Relaxed structures: Im-3m K(110) on Fm-3m Mg2Si(111)

5 cells of K(110) on 6 of Mg2Si(111), with [1-13] along [10-1]; the film is strained by +3.2% and +1.1% in the plane and −1.4% along its normal. The learned potential PET-MAD placed the film on the substrate, for up to three pairs of terminations. DFT then relaxed up to 6 Å on each side of the interface, with the rest of the substrate held and the rest of the film rigid, and the same atoms of each slab alone.

The interface (K20Mg84Si42), relaxed in r2SCAN+rVV10:
146
Lattice="-8.9404 0 0 2.2351 -11.6139 0 0 0 50.4" pbc="T T F"
Mg -6.705 -9.03 6.727
Mg -2.235 -9.03 6.727
Mg -4.47 -5.159 6.727
Mg 0 -5.159 6.727
Mg -6.705 -1.288 6.727
Mg -2.235 -1.288 6.727
Si -2.235 -11.613 7.406
Si 2.235 -11.613 7.406
Si -4.47 -7.742 7.406
Si 0 -7.742 7.406
Si -6.705 -3.87 7.406
Si -2.235 -3.87 7.406
Mg -4.469 -10.323 8.397
Mg 0.001 -10.323 8.397
Mg -6.704 -6.451 8.397
Mg -2.234 -6.451 8.397
Mg -4.469 -2.58 8.397
Mg 0.001 -2.58 8.397
Mg -4.469 -7.742 10.176
Mg 0.001 -7.742 10.176
Mg -6.704 -3.871 10.176
Mg -2.234 -3.871 10.176
Mg -8.939 0 10.176
Mg -4.469 0 10.176
Si -4.47 -10.323 11.109
Si 0.001 -10.323 11.109
Si -6.705 -6.451 11.109
Si -2.235 -6.451 11.109
Si -4.47 -2.58 11.109
Si 0 -2.58 11.109
Mg -6.705 -9.033 12.005
Mg -2.235 -9.033 12.005
Mg -4.47 -5.162 12.005
Mg 0 -5.162 12.005
Mg -6.705 -1.29 12.005
Mg -2.235 -1.29 12.005
Mg -4.47 -10.323 13.83
Mg 0 -10.323 13.83
Mg -6.705 -6.452 13.83
Mg -2.235 -6.452 13.83
Mg -4.47 -2.581 13.83
Mg 0 -2.581 13.83
Si -6.705 -9.033 14.742
Si -2.235 -9.033 14.742
Si -4.47 -5.162 14.742
Si 0 -5.162 14.742
Si -6.705 -1.29 14.742
Si -2.235 -1.29 14.742
Mg -4.47 -7.743 15.654
Mg 0 -7.743 15.654
Mg -6.705 -3.871 15.654
Mg -2.235 -3.871 15.654
Mg -4.47 0 15.654
Mg 0 0 15.654
Mg -6.705 -9.033 17.48
Mg -2.235 -9.033 17.48
Mg -4.47 -5.162 17.48
Mg 0 -5.162 17.48
Mg -6.705 -1.29 17.48
Mg -2.235 -1.29 17.48
Si -4.47 -7.743 18.392
Si 0 -7.743 18.392
Si -6.705 -3.871 18.392
Si -2.235 -3.871 18.392
Si -4.47 0 18.392
Si 0 0 18.392
Mg -4.47 -10.323 19.304
Mg 0 -10.323 19.304
Mg -6.705 -6.452 19.304
Mg -2.235 -6.452 19.304
Mg -4.47 -2.581 19.304
Mg 0 -2.581 19.304
Mg -4.47 -7.743 21.129
Mg 0 -7.743 21.129
Mg -6.705 -3.871 21.129
Mg -2.235 -3.871 21.129
Mg -4.47 0 21.129
Mg 0 0 21.129
Si -4.47 -10.323 22.042
Si 0 -10.323 22.042
Si -6.705 -6.452 22.042
Si -2.235 -6.452 22.042
Si -4.47 -2.581 22.042
Si 0 -2.581 22.042
Mg -6.705 -9.033 22.954
Mg -2.235 -9.033 22.954
Mg -4.47 -5.162 22.954
Mg 0 -5.162 22.954
Mg -6.705 -1.29 22.954
Mg -2.235 -1.29 22.954
Mg -4.47 -10.323 24.779
Mg 0 -10.323 24.779
Mg -6.705 -6.452 24.779
Mg -2.235 -6.452 24.779
Mg -4.47 -2.581 24.779
Mg 0 -2.581 24.779
Si -6.713 -9.034 25.712
Si -2.229 -9.035 25.721
Si -4.469 -5.164 25.681
Si -0.001 -5.171 25.697
Si -6.705 -1.285 25.698
Si -2.237 -1.285 25.701
Mg -4.473 -7.754 26.623
Mg -6.715 -3.874 26.607
Mg -2.223 -3.868 26.611
Mg -2.235 -11.611 26.653
Mg 0 -7.744 26.656
Mg -0.002 -0.004 26.655
Mg -6.724 -9.011 28.438
Mg -4.457 -5.16 28.367
Mg -0.012 -5.193 28.425
Mg -6.673 -1.304 28.415
Mg -2.268 -1.304 28.422
Mg -2.229 -9.007 28.454
Si -4.473 -7.757 29.412
Si -6.711 -3.872 29.379
Si -2.221 -3.872 29.395
Si -4.474 -0.05 29.508
Si -0.012 -0.001 29.462
Si -0.004 -7.703 29.552
Mg 0.012 -2.585 30.021
Mg -4.476 -10.338 30.069
Mg -0.021 -10.32 30.081
Mg -6.615 -6.39 30.131
Mg -2.343 -6.391 30.21
Mg -4.47 -2.714 30.194
K -6.765 -8.991 32.569
K 0.001 -5.132 32.581
K -2.155 -1.333 32.567
K -2.315 -9.054 32.673
K -6.672 -1.304 32.651
K -4.433 -5.206 34.698
K -5.339 -9.938 36.377
K -0.449 -7.577 36.39
K 0.435 -2.926 36.392
K -3.636 -0.566 36.391
K 1.158 -11.185 39.981
K -2.865 -8.862 39.981
K -6.888 -6.539 39.981
K -1.971 -4.216 39.981
K -5.994 -1.894 39.981
K -5.322 -10.025 43.673
K -0.405 -7.702 43.673
K -4.428 -5.379 43.673
K 0.489 -3.056 43.673
K -3.534 -0.734 43.673

The strained slab of Im-3m K(110) alone (K20), relaxed in r2SCAN+rVV10:
20
Lattice="-8.9404 0 0 2.2351 -11.6139 0 0 0 25.6" pbc="T T F"
K 1.344 -11.544 7.319
K -2.693 -9.227 7.278
K -6.682 -6.87 7.293
K -1.785 -4.542 7.286
K -5.814 -2.246 7.295
K -5.292 -10.116 10.969
K -0.387 -7.786 10.963
K -4.397 -5.457 10.967
K 0.519 -3.141 10.97
K -3.509 -0.815 10.989
K 1.197 -11.321 14.63
K -2.826 -8.998 14.63
K -6.849 -6.676 14.63
K -1.932 -4.353 14.63
K -5.955 -2.03 14.63
K -5.283 -10.161 18.322
K -0.366 -7.838 18.322
K -4.389 -5.515 18.322
K 0.528 -3.193 18.322
K -3.495 -0.87 18.322
